Relaxed structures from a DFT study of the reaction HCN* → CH* + N* on Ru(0001) precovered with 7.9 F per nm²

They can include metastable forms and reference structures, such as a clean host or a free molecule. Learned potentials proposed many of the starting structures, and made any amorphous part.

A slab (F8Ru64), relaxed in rev-vdW-DF2 with the first 32 atoms held:
72
Lattice="10.8425 0 0 -5.4212 9.3898 0 0 0 22.5" pbc="T T F"
Ru 0 1.565 6
Ru 2.711 1.565 6
Ru 5.421 1.565 6
Ru 8.132 1.565 6
Ru -1.355 3.912 6
Ru 1.355 3.912 6
Ru 4.066 3.912 6
Ru 6.777 3.912 6
Ru -2.711 6.26 6
Ru 0 6.26 6
Ru 2.711 6.26 6
Ru 5.421 6.26 6
Ru -4.066 8.607 6
Ru -1.355 8.607 6
Ru 1.355 8.607 6
Ru 4.066 8.607 6
Ru 1.355 0.783 8.138
Ru 4.066 0.783 8.138
Ru 6.777 0.783 8.138
Ru 9.487 0.783 8.138
Ru 0 3.13 8.138
Ru 2.711 3.13 8.138
Ru 5.421 3.13 8.138
Ru 8.132 3.13 8.138
Ru -1.355 5.477 8.138
Ru 1.355 5.477 8.138
Ru 4.066 5.477 8.138
Ru 6.777 5.477 8.138
Ru -2.711 7.825 8.138
Ru 0 7.825 8.138
Ru 2.711 7.825 8.138
Ru 5.421 7.825 8.138
Ru -0.004 1.558 10.262
Ru 2.717 1.562 10.276
Ru 5.421 1.56 10.276
Ru 8.148 1.556 10.261
Ru -1.35 3.914 10.306
Ru 1.358 3.91 10.272
Ru 4.067 3.912 10.316
Ru 6.781 3.915 10.276
Ru -2.71 6.255 10.261
Ru 0.009 6.255 10.267
Ru 2.714 6.259 10.272
Ru 5.427 6.256 10.276
Ru -4.06 8.604 10.309
Ru -1.351 8.61 10.261
Ru 1.357 8.602 10.306
Ru 4.07 8.614 10.263
Ru 1.345 0.816 12.312
Ru 4.066 0.761 12.334
Ru 6.789 0.813 12.306
Ru 9.486 0.783 12.334
Ru 0.042 3.124 12.318
Ru 2.665 3.121 12.341
Ru 5.479 3.097 12.344
Ru 8.112 3.104 12.306
Ru -1.335 5.509 12.314
Ru 1.335 5.489 12.313
Ru 4.051 5.522 12.341
Ru 6.796 5.488 12.335
Ru -2.668 7.801 12.309
Ru -0.017 7.792 12.315
Ru 2.737 7.792 12.318
Ru 5.388 7.817 12.312
F 4.085 3.898 13.877
F 1.257 2.303 13.963
F 6.851 2.302 13.95
F -1.367 7.05 13.958
F 4.057 7.144 13.963
F 4.067 0.762 14.246
F 9.48 0.788 14.248
F 6.795 5.488 14.247
